Relaxed crystal structures

HfPt3 (P63/mmc), relaxed in PBE:
{"group": "P6_3/mmc", "cell": {"a": 5.708, "c": 9.323}, "sites": [["Hf", "2a", 0, 0, 0], ["Hf", "2c", "1/3", "2/3", 0.25], ["Pt", "6g", 0.5, 0, 0], ["Pt", "6h", 0.8304, 0.6608, 0.25]]}

HfIr3 (P63/mmc), relaxed in PBE:
{"group": "P6_3/mmc", "cell": {"a": 5.63, "c": 9.122}, "sites": [["Hf", "2a", 0, 0, 0], ["Hf", "2c", "1/3", "2/3", 0.25], ["Ir", "6g", 0.5, 0, 0], ["Ir", "6h", 0.8301, 0.6602, 0.25]]}

TaIr3 (P63/mmc), relaxed in PBE:
{"group": "P6_3/mmc", "cell": {"a": 5.562, "c": 9.018}, "sites": [["Ta", "2a", 0, 0, 0], ["Ta", "2c", "1/3", "2/3", 0.25], ["Ir", "6g", 0.5, 0, 0], ["Ir", "6h", 0.8301, 0.6602, 0.25]]}

WIr3 (P63/mmc), relaxed in PBE:
{"group": "P6_3/mmc", "cell": {"a": 5.519, "c": 8.949}, "sites": [["W", "2a", 0, 0, 0], ["W", "2c", "1/3", "2/3", 0.25], ["Ir", "6g", 0.5, 0, 0], ["Ir", "6h", 0.8312, 0.6624, 0.25]]}

Ta2Os3Ir3 (P63/mmc), relaxed in PBE:
{"group": "P6_3/mmc", "cell": {"a": 5.57, "c": 9.003}, "sites": [["Ta", "2a", 0, 0, 0], ["Ta", "2c", "1/3", "2/3", 0.25], ["Ir", "6g", 0.5, 0, 0], ["Os", "6h", 0.833, 0.666, 0.25]]}

TaOs3 (P63/mmc), relaxed in PBE:
{"group": "P6_3/mmc", "cell": {"a": 5.579, "c": 8.994}, "sites": [["Ta", "2a", 0, 0, 0], ["Ta", "2c", "1/3", "2/3", 0.25], ["Os", "6g", 0.5, 0, 0], ["Os", "6h", 0.8324, 0.6648, 0.25]]}

WOs3 (P63/mmc), relaxed in PBE:
{"group": "P6_3/mmc", "cell": {"a": 5.534, "c": 8.882}, "sites": [["W", "2a", 0, 0, 0], ["W", "2c", "1/3", "2/3", 0.25], ["Os", "6g", 0.5, 0, 0], ["Os", "6h", 0.8335, 0.667, 0.25]]}

TaWOs6 (P63/mmc), relaxed in PBE:
{"group": "P6_3/mmc", "cell": {"a": 5.554, "c": 8.944}, "sites": [["Ta", "2a", 0, 0, 0], ["W", "2c", "1/3", "2/3", 0.25], ["Os", "6g", 0.5, 0, 0], ["Os", "6h", 0.8323, 0.6646, 0.25]]}

W3Os5 (P63/mmc), relaxed in PBE:
{"group": "P6_3/mmc", "cell": {"a": 5.565, "c": 8.927}, "sites": [["Os", "2a", 0, 0, 0], ["Os", "2c", "1/3", "2/3", 0.25], ["Os", "6g", 0.5, 0, 0], ["W", "6h", 0.8326, 0.6652, 0.25]]}
